Relaxed crystal structures

Sc2NiS (Cmcm), relaxed in r2SCAN:
{"group": "Cmcm", "cell": {"a": 3.577, "b": 20.575, "c": 3.734}, "sites": [["Sc", "4c", 0, 0.0662, 0.25], ["Sc", "4c", 0, 0.3191, 0.25], ["Ni", "4c", 0, 0.4619, 0.25], ["S", "4c", 0, 0.192, 0.25]]}

Ca2NiS (Cmcm), relaxed in r2SCAN:
{"group": "Cmcm", "cell": {"a": 4.063, "b": 22.767, "c": 3.991}, "sites": [["Ca", "4c", 0, 0.0658, 0.25], ["Ca", "4c", 0, 0.314, 0.25], ["Ni", "4c", 0, 0.4782, 0.25], ["S", "4c", 0, 0.1894, 0.25]]}

TiNiPd2 (P4/mmm), relaxed in r2SCAN:
{"group": "P4/mmm", "cell": {"a": 3.821, "c": 3.749}, "sites": [["Ti", "1a", 0, 0, 0], ["Ni", "1c", 0.5, 0.5, 0], ["Pd", "2e", 0, 0.5, 0.5]]}

TiNiPd2 (Cmcm), relaxed in r2SCAN:
{"group": "Cmcm", "cell": {"a": 5.396, "b": 9.269, "c": 8.756}, "sites": [["Ti", "4a", 0, 0, 0], ["Ti", "4c", 0, 0.3372, 0.25], ["Ni", "4b", 0, 0.5, 0], ["Ni", "4c", 0, 0.8295, 0.25], ["Pd", "8d", 0.25, 0.25, 0], ["Pd", "8g", 0.2542, 0.0781, 0.25]]}

TiNiSb2 (P-3m1), relaxed in PBEsol:
{"group": "P-3m1", "cell": {"a": 3.784, "c": 6.054}, "sites": [["Ti", "1a", 0, 0, 0], ["Ni", "1b", 0, 0, 0.5], ["Sb", "2d", "1/3", "2/3", 0.2836]]}

Sc2NiIn (Fm-3m), relaxed in PBEsol:
{"group": "Fm-3m", "cell": {"a": 6.679}, "sites": [["In", "4a", 0, 0, 0], ["Ni", "4b", 0.5, 0.5, 0.5], ["Sc", "8c", 0.25, 0.25, 0.25]]}

VNiBe2 (Fm-3m), relaxed in PBEsol:
{"group": "Fm-3m", "cell": {"a": 5.364}, "sites": [["V", "4a", 0, 0, 0], ["Ni", "4b", 0.5, 0.5, 0.5], ["Be", "8c", 0.25, 0.25, 0.25]]}

VNiPt2 (Pmmn), relaxed in r2SCAN:
{"group": "Pmmn", "origin": 2, "cell": {"a": 5.371, "b": 4.306, "c": 4.631}, "sites": [["V", "2a", 0.25, 0.25, 0.6568], ["Ni", "2b", 0.25, 0.75, 0.3337], ["Pt", "4f", 0.0008, 0.25, 0.1818]]}
